Relaxed structures from a DFT study of the etch step (*Si)SiF3 + HF(g) → *SiH + SiF4(g) (HF breaking the last Si-Si back bond; once the site has reacted with 2 HF) on Si0.5Ge0.5(100)-(2×1), with one H on each dimer atom

They can include metastable forms, forms that only their symmetry keeps from distorting, and reference structures, such as a clean host or a free molecule. Many lattices were held, and may come from another functional. Learned potentials proposed many of the starting structures, and made any amorphous part.

A slab (4 F, 28 Ge, 26 H and 28 Si atoms), relaxed in r2SCAN+rVV10 with the first 32 atoms held:
86
Lattice="11.0667 0 0 0 11.0667 0 0 0 25" pbc="T T F"
H 3.598 0.842 6.015
H 9.121 0.841 6.005
H 4.704 1.916 6.021
H 10.257 1.954 6.036
H 0.807 3.582 6.037
H 6.372 3.599 6.016
H 1.93 4.685 6.029
H 7.483 4.721 6.046
H 9.133 6.326 6.044
H 3.584 6.371 6
H 4.724 7.489 6.036
H 10.237 7.505 6.044
H 0.831 9.102 6.049
H 6.342 9.119 6.042
H 1.928 10.234 6.016
H 7.467 10.225 6.018
Ge 2.767 0 6.959
Ge 8.3 0 6.959
Si 0 2.767 6.959
Ge 5.533 2.767 6.959
Ge 2.767 5.533 6.959
Si 8.3 5.533 6.959
Si 0 8.3 6.959
Si 5.533 8.3 6.959
Si 1.383 1.383 8.343
Ge 6.917 1.383 8.343
Si 4.15 4.15 8.343
Ge 9.683 4.15 8.343
Si 1.383 6.917 8.343
Si 6.917 6.917 8.343
Ge 4.15 9.683 8.343
Ge 9.683 9.683 8.343
Si 2.727 2.796 9.671
Si 0.042 5.546 9.721
Ge 5.527 5.538 9.722
Si 8.28 8.294 9.695
Si 5.549 11.046 9.704
Ge 11.06 0.046 9.768
Ge 8.337 2.729 9.785
Ge 2.742 8.277 9.752
Ge 4.133 1.377 10.991
Si 6.945 4.164 11.042
Si 1.357 4.125 11.099
Ge 9.703 6.965 11.08
Si 1.402 9.723 11.079
Ge 6.903 9.655 11.134
Si 9.708 1.387 11.245
Ge 4.148 6.916 11.229
Ge 5.541 2.787 12.358
Si 8.287 5.526 12.35
Si 2.802 11.032 12.372
Ge 0.057 8.414 12.527
Si 0.039 2.777 12.551
Ge 2.702 5.463 12.596
Si 5.553 8.305 12.616
Ge 8.276 11.06 12.63
Si 1.511 1.341 13.746
Si 6.925 6.761 13.8
Si 4.128 9.748 13.85
Ge 6.793 1.441 13.947
Ge 4.193 4.047 13.935
Ge 9.626 4.215 13.856
Ge 1.322 6.937 13.99
Si 9.604 9.59 13.996
H 0.683 0.339 14.468
Si 4.983 0.447 15.149
Si 6.02 5.041 15.105
Ge 8.692 7.654 15.104
Ge 3.247 2.171 15.168
Ge 7.762 3.314 15.172
Si 10.508 6.019 15.153
Ge 2.8 8.369 15.282
H 3.757 7.496 16.12
Si 9.845 10.601 16.08
H 1.97 9.231 16.246
F 10.551 0.948 16.388
H 5.352 0.043 16.533
H 5.694 5.486 16.489
H 8.247 8.006 16.54
H 2.81 2.604 16.577
H 8.168 2.975 16.621
H 10.807 5.628 16.559
F 8.358 10.859 16.578
F 10.534 9.633 17.128
H 1.077 0.718 17.326
F 1.891 0.375 17.615

A slab (4 F, 28 Ge, 26 H and 28 Si atoms), relaxed in r2SCAN+rVV10 with the first 32 atoms held:
86
Lattice="11.0667 0 0 0 11.0667 0 0 0 25" pbc="T T F"
H 3.598 0.842 6.015
H 9.121 0.841 6.005
H 4.704 1.916 6.021
H 10.257 1.954 6.036
H 0.807 3.582 6.037
H 6.372 3.599 6.016
H 1.93 4.685 6.029
H 7.483 4.721 6.046
H 9.133 6.326 6.044
H 3.584 6.371 6
H 4.724 7.489 6.036
H 10.237 7.505 6.044
H 0.831 9.102 6.049
H 6.342 9.119 6.042
H 1.928 10.234 6.016
H 7.467 10.225 6.018
Ge 2.767 0 6.959
Ge 8.3 0 6.959
Si 0 2.767 6.959
Ge 5.533 2.767 6.959
Ge 2.767 5.533 6.959
Si 8.3 5.533 6.959
Si 0 8.3 6.959
Si 5.533 8.3 6.959
Si 1.383 1.383 8.343
Ge 6.917 1.383 8.343
Si 4.15 4.15 8.343
Ge 9.683 4.15 8.343
Si 1.383 6.917 8.343
Si 6.917 6.917 8.343
Ge 4.15 9.683 8.343
Ge 9.683 9.683 8.343
Si 2.729 2.794 9.674
Si 0.047 5.531 9.704
Ge 5.528 5.538 9.725
Si 8.273 8.296 9.69
Si 5.538 11.052 9.718
Ge 11.061 0.047 9.767
Ge 8.336 2.733 9.792
Ge 2.748 8.281 9.751
Ge 4.101 1.365 11.022
Ge 9.69 6.925 11.033
Si 1.366 4.132 11.097
Si 6.937 4.163 11.054
Si 1.39 9.709 11.073
Ge 6.91 9.666 11.142
Si 9.72 1.396 11.247
Ge 4.155 6.922 11.233
Ge 5.535 2.781 12.368
Si 8.279 5.537 12.357
Ge 0.016 8.364 12.446
Si 2.743 11.027 12.414
Si 0.046 2.8 12.553
Ge 2.711 5.471 12.601
Si 5.559 8.315 12.624
Ge 8.31 11.055 12.631
Si 1.499 1.394 13.801
Si 6.961 6.806 13.828
Ge 6.818 1.438 13.94
Ge 4.226 4.085 13.947
Ge 9.631 4.234 13.856
Si 9.645 9.548 13.931
Si 4.118 9.755 13.852
Ge 1.298 6.946 13.955
H 0.651 0.571 14.696
H 10.456 10.318 14.909
Si 4.995 0.458 15.131
Si 6.052 5.073 15.114
Ge 8.734 7.711 15.139
Ge 3.284 2.207 15.163
Ge 7.771 3.323 15.166
Si 10.511 6.033 15.162
Ge 2.742 8.402 15.261
H 3.645 7.545 16.175
H 1.881 9.296 16.178
H 5.353 0.052 16.52
H 5.717 5.498 16.504
H 2.837 2.553 16.599
H 8.17 2.996 16.626
H 10.838 5.624 16.559
H 8.289 8.089 16.567
F 8.349 11.063 16.778
F 10.547 1.292 16.99
Si 9.651 0.181 17.625
F 10.438 9.899 17.675
F 9.262 0.6 19.078

A slab (4 F, 28 Ge, 26 H and 28 Si atoms), relaxed in r2SCAN+rVV10 with the first 32 atoms held:
86
Lattice="11.0667 0 0 0 11.0667 0 0 0 25" pbc="T T F"
H 3.598 0.842 6.015
H 9.121 0.841 6.005
H 4.704 1.916 6.021
H 10.257 1.954 6.036
H 0.807 3.582 6.037
H 6.372 3.599 6.016
H 1.93 4.685 6.029
H 7.483 4.721 6.046
H 9.133 6.326 6.044
H 3.584 6.371 6
H 4.724 7.489 6.036
H 10.237 7.505 6.044
H 0.831 9.102 6.049
H 6.342 9.119 6.042
H 1.928 10.234 6.016
H 7.467 10.225 6.018
Ge 2.767 0 6.959
Ge 8.3 0 6.959
Si 0 2.767 6.959
Ge 5.533 2.767 6.959
Ge 2.767 5.533 6.959
Si 8.3 5.533 6.959
Si 0 8.3 6.959
Si 5.533 8.3 6.959
Si 1.383 1.383 8.343
Ge 6.917 1.383 8.343
Si 4.15 4.15 8.343
Ge 9.683 4.15 8.343
Si 1.383 6.917 8.343
Si 6.917 6.917 8.343
Ge 4.15 9.683 8.343
Ge 9.683 9.683 8.343
Si 2.724 2.799 9.674
Si 0.042 5.541 9.724
Ge 5.53 5.533 9.722
Si 8.282 8.292 9.692
Si 5.544 11.05 9.699
Ge 11.062 0.047 9.767
Ge 8.337 2.731 9.789
Ge 2.745 8.273 9.751
Ge 4.132 1.38 10.992
Si 1.35 4.118 11.113
Si 6.947 4.167 11.051
Ge 9.705 6.963 11.078
Si 1.406 9.722 11.072
Ge 6.896 9.654 11.116
Si 9.717 1.391 11.245
Ge 4.145 6.903 11.228
Ge 5.534 2.794 12.363
Si 8.295 5.53 12.359
Si 2.804 11.026 12.369
Ge 0.06 8.416 12.516
Si 0.038 2.77 12.583
Ge 2.693 5.46 12.608
Si 5.558 8.296 12.597
Ge 8.27 11.061 12.596
Si 1.529 1.325 13.768
Si 6.927 6.771 13.799
Si 4.144 9.738 13.827
Ge 6.814 1.451 13.931
Ge 9.631 4.233 13.88
Ge 4.185 4.045 13.954
Ge 1.316 6.946 13.996
Si 9.584 9.582 13.956
H 0.742 0.305 14.52
Si 5.021 0.426 15.117
Si 6.009 5.059 15.103
Ge 8.694 7.672 15.104
Ge 3.282 2.136 15.18
Ge 7.746 3.339 15.173
Si 10.505 6.045 15.172
Ge 2.828 8.361 15.27
F 10.087 1.32 15.833
Si 9.848 10.793 15.911
H 3.789 7.473 16.09
H 2.033 9.229 16.259
H 5.388 0.009 16.499
H 10.994 2.575 16.517
H 5.691 5.506 16.489
H 8.264 8.04 16.539
H 2.881 2.47 16.624
H 8.114 3.018 16.636
H 10.787 5.728 16.594
F 8.437 10.746 16.641
F 0.456 3.319 16.707
F 10.913 10.281 16.963

A slab (4 F, 28 Ge, 26 H and 28 Si atoms), relaxed in r2SCAN+rVV10 with the first 32 atoms held:
86
Lattice="11.0667 0 0 0 11.0667 0 0 0 25" pbc="T T F"
H 3.598 0.842 6.015
H 9.121 0.841 6.005
H 4.704 1.916 6.021
H 10.257 1.954 6.036
H 0.807 3.582 6.037
H 6.372 3.599 6.016
H 1.93 4.685 6.029
H 7.483 4.721 6.046
H 9.133 6.326 6.044
H 3.584 6.371 6
H 4.724 7.489 6.036
H 10.237 7.505 6.044
H 0.831 9.102 6.049
H 6.342 9.119 6.042
H 1.928 10.234 6.016
H 7.467 10.225 6.018
Ge 2.767 0 6.959
Ge 8.3 0 6.959
Si 0 2.767 6.959
Ge 5.533 2.767 6.959
Ge 2.767 5.533 6.959
Si 8.3 5.533 6.959
Si 0 8.3 6.959
Si 5.533 8.3 6.959
Si 1.383 1.383 8.343
Ge 6.917 1.383 8.343
Si 4.15 4.15 8.343
Ge 9.683 4.15 8.343
Si 1.383 6.917 8.343
Si 6.917 6.917 8.343
Ge 4.15 9.683 8.343
Ge 9.683 9.683 8.343
Si 2.727 2.797 9.67
Si 0.042 5.546 9.72
Ge 5.528 5.537 9.723
Si 8.281 8.293 9.696
Si 5.55 11.046 9.705
Ge 11.06 0.045 9.768
Ge 8.336 2.728 9.785
Ge 2.742 8.277 9.753
Ge 4.132 1.376 10.991
Si 6.945 4.162 11.043
Si 1.357 4.127 11.097
Ge 9.705 6.964 11.081
Si 1.402 9.722 11.08
Ge 6.906 9.656 11.136
Si 9.708 1.385 11.244
Ge 4.149 6.916 11.228
Si 8.287 5.527 12.348
Ge 5.541 2.784 12.358
Si 2.801 11.032 12.373
Si 0.039 2.778 12.546
Ge 0.058 8.412 12.529
Ge 2.704 5.464 12.594
Si 5.555 8.305 12.615
Ge 8.28 11.057 12.634
Si 1.509 1.344 13.744
Si 6.925 6.76 13.799
Si 4.128 9.748 13.848
Ge 6.794 1.438 13.947
Ge 4.193 4.046 13.934
Ge 9.624 4.212 13.851
Ge 1.323 6.934 13.991
Si 9.606 9.586 14.001
H 0.673 0.348 14.465
Si 4.981 0.446 15.149
Si 6.02 5.039 15.103
Ge 8.693 7.646 15.108
Ge 3.246 2.171 15.168
Ge 7.762 3.313 15.171
Si 10.509 6.011 15.151
Ge 2.795 8.374 15.28
H 3.745 7.508 16.134
Si 9.858 10.576 16.093
H 1.957 9.243 16.229
F 10.581 0.911 16.421
H 5.349 0.04 16.533
H 5.696 5.485 16.488
H 8.246 7.994 16.544
H 2.809 2.606 16.577
H 8.17 2.979 16.622
H 10.811 5.615 16.556
F 8.375 10.846 16.597
F 10.541 9.589 17.129
H 1.095 0.68 17.335
F 1.923 0.367 17.619

A slab (4 F, 28 Ge, 26 H and 28 Si atoms), relaxed in r2SCAN+rVV10 with the first 32 atoms held:
86
Lattice="11.0667 0 0 0 11.0667 0 0 0 25" pbc="T T F"
H 3.598 0.842 6.015
H 9.121 0.841 6.005
H 4.704 1.916 6.021
H 10.257 1.954 6.036
H 0.807 3.582 6.037
H 6.372 3.599 6.016
H 1.93 4.685 6.029
H 7.483 4.721 6.046
H 9.133 6.326 6.044
H 3.584 6.371 6
H 4.724 7.489 6.036
H 10.237 7.505 6.044
H 0.831 9.102 6.049
H 6.342 9.119 6.042
H 1.928 10.234 6.016
H 7.467 10.225 6.018
Ge 2.767 0 6.959
Ge 8.3 0 6.959
Si 0 2.767 6.959
Ge 5.533 2.767 6.959
Ge 2.767 5.533 6.959
Si 8.3 5.533 6.959
Si 0 8.3 6.959
Si 5.533 8.3 6.959
Si 1.383 1.383 8.343
Ge 6.917 1.383 8.343
Si 4.15 4.15 8.343
Ge 9.683 4.15 8.343
Si 1.383 6.917 8.343
Si 6.917 6.917 8.343
Ge 4.15 9.683 8.343
Ge 9.683 9.683 8.343
Si 2.727 2.793 9.671
Si 0.042 5.541 9.722
Ge 5.53 5.537 9.724
Si 8.281 8.293 9.694
Si 5.548 11.047 9.7
Ge 11.06 0.046 9.768
Ge 8.335 2.733 9.79
Ge 2.746 8.276 9.752
Ge 4.137 1.377 10.991
Si 1.35 4.11 11.103
Si 6.947 4.171 11.052
Ge 9.707 6.965 11.077
Si 1.409 9.726 11.074
Ge 6.898 9.655 11.125
Si 9.707 1.384 11.246
Ge 4.152 6.916 11.23
Ge 5.538 2.791 12.361
Si 8.292 5.538 12.358
Si 2.809 11.031 12.373
Ge 0.058 8.422 12.515
Si 0.034 2.762 12.57
Ge 2.699 5.456 12.582
Si 5.56 8.309 12.617
Ge 8.265 11.057 12.617
Si 1.531 1.332 13.762
Si 6.942 6.784 13.815
Ge 6.792 1.447 13.948
Ge 4.189 4.056 13.934
Ge 9.618 4.213 13.862
Si 4.135 9.751 13.852
Ge 1.319 6.929 13.965
Si 9.602 9.59 13.981
H 0.769 0.288 14.511
Si 6.011 5.061 15.098
Si 10.517 6.015 15.147
Ge 8.719 7.673 15.129
Si 4.988 0.449 15.157
Ge 3.259 2.178 15.182
Ge 7.742 3.334 15.175
Ge 2.848 8.301 15.253
F 10.148 1.402 15.776
Si 9.906 10.899 15.879
H 3.839 7.38 15.997
H 2.055 9.073 16.314
H 5.368 0.041 16.536
H 5.682 5.498 16.484
H 2.802 2.605 16.585
H 8.115 3.021 16.637
H 10.837 5.629 16.551
H 8.297 8.031 16.569
F 8.525 10.808 16.661
F 10.998 10.395 16.942
H 1.527 10.944 17.479
F 2.392 0.188 17.63

A slab (28 Ge, 26 H and 27 Si atoms), relaxed in r2SCAN+rVV10 with the first 32 atoms held:
81
Lattice="11.0667 0 0 0 11.0667 0 0 0 25" pbc="T T F"
H 3.598 0.842 6.015
H 9.121 0.841 6.006
H 4.704 1.916 6.021
H 10.257 1.954 6.036
H 0.807 3.582 6.037
H 6.372 3.599 6.017
H 1.93 4.685 6.029
H 7.483 4.721 6.046
H 9.133 6.326 6.044
H 3.584 6.371 6
H 4.724 7.488 6.036
H 10.237 7.505 6.044
H 0.831 9.102 6.049
H 6.342 9.119 6.042
H 1.928 10.234 6.017
H 7.467 10.225 6.018
Ge 2.767 0 6.959
Ge 8.3 0 6.959
Si 0 2.767 6.959
Ge 5.533 2.767 6.959
Ge 2.767 5.533 6.959
Si 8.3 5.533 6.959
Si 0 8.3 6.959
Si 5.533 8.3 6.959
Si 1.383 1.383 8.343
Ge 6.917 1.383 8.343
Si 4.15 4.15 8.343
Ge 9.683 4.15 8.343
Si 1.383 6.917 8.343
Si 6.917 6.917 8.343
Ge 4.15 9.683 8.343
Ge 9.683 9.683 8.343
Si 2.729 2.793 9.674
Si 0.046 5.532 9.704
Ge 5.529 5.538 9.725
Si 8.273 8.295 9.691
Si 5.538 11.05 9.718
Ge 11.062 0.046 9.766
Ge 8.337 2.733 9.791
Ge 2.748 8.281 9.751
Ge 4.099 1.363 11.025
Ge 9.692 6.929 11.036
Si 1.367 4.133 11.096
Si 6.938 4.163 11.052
Si 1.392 9.71 11.075
Ge 6.909 9.665 11.141
Si 9.72 1.394 11.245
Ge 4.156 6.922 11.231
Ge 5.536 2.78 12.364
Si 8.278 5.54 12.354
Si 2.738 11.027 12.422
Si 0.048 2.799 12.549
Ge 0.019 8.369 12.451
Ge 2.713 5.471 12.598
Si 5.559 8.313 12.625
Ge 8.314 11.049 12.629
Si 1.494 1.397 13.81
Ge 9.631 4.234 13.845
Si 6.961 6.804 13.831
Ge 6.823 1.438 13.931
Ge 4.23 4.085 13.944
Si 9.649 9.552 13.941
Si 4.119 9.753 13.853
Ge 1.304 6.947 13.956
H 0.639 0.594 14.721
H 10.43 10.327 14.938
Si 5.001 0.458 15.126
Si 6.057 5.067 15.114
Ge 8.736 7.71 15.138
Ge 3.291 2.208 15.161
Ge 7.779 3.318 15.162
Si 10.514 6.03 15.153
Ge 2.757 8.391 15.266
H 3.672 7.526 16.161
H 1.904 9.273 16.201
H 5.361 0.053 16.516
H 5.721 5.49 16.504
H 10.841 5.617 16.549
H 2.85 2.555 16.6
H 8.192 2.973 16.612
H 8.303 8.089 16.571
